Relaxed point defects in BiAsTe3 (Pnma)

Each is one defect in a periodic cell, named by the atoms that it adds and removes. Nearby atoms may have rearranged, and its site needn't be the most stable one. Unless it was free, the lattice is the bulk crystal's, which may come from another functional.

Bi in place of one Te atom (As12Bi13Te35, charge -1), loosely relaxed in r2SCAN+rVV10:
60
Lattice="11.8616 0 0 0 12.5866 0 0 0 13.2668" pbc="T T T"
Bi 1.969 5.194 0.307
Bi 1.96 9.389 0.304
Bi 2.059 0.995 0.4
Te 7.593 1.056 0.818
Te 7.663 5.272 0.779
Te 7.665 9.424 0.775
As 5.402 7.324 1.591
As 5.34 3.1 1.673
As 5.326 11.547 1.657
Te 0.441 3.086 1.825
Te 0.445 7.268 1.825
Te 0.448 11.459 1.836
Te 3.881 5.232 2.712
Te 3.878 9.413 2.707
Bi 3.791 1.028 2.864
Te 9.795 1.029 3.927
Te 9.788 5.228 3.926
Te 9.795 9.421 3.922
Te 6.392 3.088 4.8
Te 6.402 7.285 4.795
Te 6.389 11.484 4.789
As 11.317 3.125 5.005
As 11.314 7.319 5.01
As 11.314 11.511 5.009
Te 1.613 1.061 5.835
Te 1.621 5.245 5.82
Te 1.623 9.445 5.818
Bi 7.886 0.999 6.321
Bi 7.902 5.204 6.327
Bi 7.891 9.394 6.32
Bi 3.95 7.381 6.941
Bi 3.943 3.191 6.962
Bi 3.937 11.584 6.95
Te 10.231 3.135 7.441
Te 10.226 7.338 7.443
Te 10.232 11.533 7.446
As 0.502 1.073 8.289
As 0.539 5.26 8.265
As 0.539 9.47 8.258
Te 5.448 1.099 8.475
Te 5.45 5.303 8.477
Te 5.449 9.491 8.465
Te 2.059 7.361 9.339
Te 2.051 11.561 9.345
Te 2.05 3.16 9.354
Te 7.957 3.17 10.533
Te 7.993 7.364 10.507
Te 7.981 11.564 10.545
Te 11.373 1.112 11.361
Te 11.421 5.297 11.391
Te 11.415 9.517 11.397
As 6.495 1.073 11.677
As 6.507 5.252 11.663
As 6.519 9.474 11.659
Te 4.312 3.137 12.485
Te 4.286 7.341 12.452
Te 4.301 11.534 12.47
Bi 9.917 3.177 12.899
Bi 9.851 7.383 12.925
Bi 9.913 11.602 12.911

Te in place of one Bi atom (As24Bi23Te73, charge +1), relaxed in r2SCAN+rVV10:
120
Lattice="-11.8616 -12.5866 0 11.8616 -12.5866 0 -11.8616 0 13.2668" pbc="T T T"
Bi 2.014 -19.925 0.305
Bi 1.961 -15.729 0.33
Bi 1.967 -11.539 0.329
Bi 1.956 -7.347 0.334
Bi 2.012 -3.152 0.312
Te -9.844 -11.543 0.497
Te -4.302 -19.926 0.815
Te -4.338 -15.723 0.817
Te 7.563 -15.732 0.812
Te -4.306 -11.539 0.82
Te 7.559 -11.538 0.816
Te -4.331 -7.351 0.813
As -6.493 -17.861 1.627
As 5.374 -17.816 1.623
As -6.462 -13.689 1.615
As 5.37 -13.642 1.626
As -6.461 -9.403 1.611
As 5.37 -9.45 1.627
Te 0.476 -17.848 1.846
Te 0.46 -13.635 1.849
Te 0.47 -5.236 1.847
Te 0.512 -22.059 1.863
Te -11.351 -13.599 1.869
Te 0.46 -9.451 1.853
Te -7.994 -15.762 2.727
Te 3.861 -15.727 2.725
Te -7.988 -11.533 2.742
Te 3.862 -11.54 2.723
Te 3.859 -7.357 2.727
Te -7.989 -7.316 2.718
Te -2.03 -19.96 3.887
Te -2.056 -15.739 3.895
Te -13.926 -11.54 3.936
Te -2.059 -11.542 3.905
Te -2.055 -7.342 3.897
Te -2.027 -3.116 3.879
Te -5.478 -22.055 4.784
Te -5.469 -17.852 4.773
Te -5.484 -13.646 4.777
Te 6.384 -13.639 4.779
Te -5.486 -9.466 4.775
Te -5.469 -5.257 4.772
As -0.549 -17.845 5.004
As -0.554 -13.646 5.011
As -0.558 -9.448 5.015
As -0.55 -5.247 5.001
As -12.411 -13.626 5.054
As -12.413 -9.466 5.052
Te -10.226 -15.729 5.833
Te 1.632 -15.738 5.825
Te -10.226 -11.538 5.844
Te 1.623 -11.537 5.84
Te -10.227 -7.344 5.833
Te 1.628 -7.334 5.824
Bi -3.971 -19.945 6.283
Bi -3.956 -15.748 6.285
Bi -15.838 -11.546 6.317
Bi -3.96 -11.548 6.291
Bi -3.958 -7.345 6.286
Bi -3.972 -3.146 6.278
Bi -7.907 -22.019 6.964
Bi -7.902 -17.818 6.959
Bi -7.898 -13.629 6.98
Bi 3.956 -13.624 6.96
Bi -7.899 -9.429 6.981
Bi -7.902 -5.241 6.959
Te -13.512 -17.83 7.424
Te -1.648 -17.832 7.427
Te -1.64 -13.638 7.437
Te -1.644 -9.441 7.44
Te -13.504 -13.635 7.466
Te -13.507 -9.442 7.464
As -11.32 -19.914 8.247
As 0.543 -15.729 8.247
As -11.309 -15.721 8.257
As -11.31 -11.528 8.27
As 0.549 -11.528 8.265
As -11.309 -7.335 8.258
Te -6.374 -19.913 8.459
Te -6.384 -15.719 8.479
Te -18.27 -11.521 8.486
Te -6.387 -11.521 8.49
Te -6.382 -7.322 8.479
Te -6.372 -3.129 8.455
Te -9.809 -22.012 9.361
Te -9.802 -17.833 9.354
Te -9.804 -13.636 9.369
Te 2.056 -13.644 9.357
Te -9.805 -9.431 9.371
Te -9.801 -5.235 9.353
Te -3.888 -17.859 10.559
Te -15.747 -17.796 10.56
Te -15.741 -13.628 10.554
Te -3.861 -13.628 10.564
Te -15.738 -9.449 10.553
Te -3.863 -9.442 10.562
Te -12.335 -19.925 11.434
Te -12.336 -15.725 11.425
Te -12.338 -11.535 11.427
Te -12.334 -7.346 11.424
Te -12.333 -3.15 11.433
Te -0.377 -11.535 11.521
As -17.25 -15.726 11.645
As -17.251 -7.339 11.644
As -5.381 -15.726 11.656
As -17.235 -11.53 11.654
As -5.403 -11.53 11.662
As -5.381 -7.337 11.657
Te -7.574 -17.823 12.456
Te -19.488 -13.606 12.486
Te -7.559 -13.636 12.457
Te -19.483 -9.472 12.481
Te -7.561 -9.44 12.459
Te -7.584 -5.252 12.46
Bi -13.849 -22.035 12.949
Bi -1.984 -13.629 12.945
Bi -13.823 -5.246 12.947
Bi -13.819 -17.835 12.951
Bi -13.835 -13.632 12.951
Bi -13.834 -9.445 12.952
